Relaxed surfaces of Hg2SiO4 (Fddd)

Miller indices refer to the conventional cell with roughly a = 6.5 Å, b = 11.2 Å, c = 10.9 Å. A slab's termination, or an adsorbate's site, needn't be the most stable one. Unless it was free, the lattice is the bulk crystal's, which may come from another functional.

A (001) slab (8 Hg, 16 O and 4 Si atoms), relaxed in r2SCAN:
28
Lattice="6.4898 0 0 -3.1992 5.6464 0 0 0 24.3368" pbc="T T F"
O 2.802 3.979 7.033
O -1.111 4.49 7.033
Hg 0.845 4.235 7.236
Si -2.399 4.235 7.981
Hg -0.8 1.412 8.849
O 4.377 2.954 9.003
O -2.686 5.516 9.003
O 1.139 2.965 9.802
O 0.552 5.505 9.802
Hg 2.445 1.412 10.041
Si 0.845 4.235 10.791
Hg -2.399 4.235 11.523
O -0.41 3.923 11.795
O 2.101 4.547 11.795
O 1.19 1.1 12.541
O 3.7 1.723 12.541
Hg -0.8 1.412 12.813
Si 2.445 1.412 13.546
Hg 0.845 4.235 14.296
O 2.739 0.142 14.534
O 2.152 2.681 14.534
O 5.976 0.131 15.334
O -1.086 2.693 15.334
Hg -2.399 4.235 15.488
Si -0.8 1.412 16.356
Hg 2.445 1.412 17.101
O 4.402 1.156 17.304
O 0.489 1.667 17.304
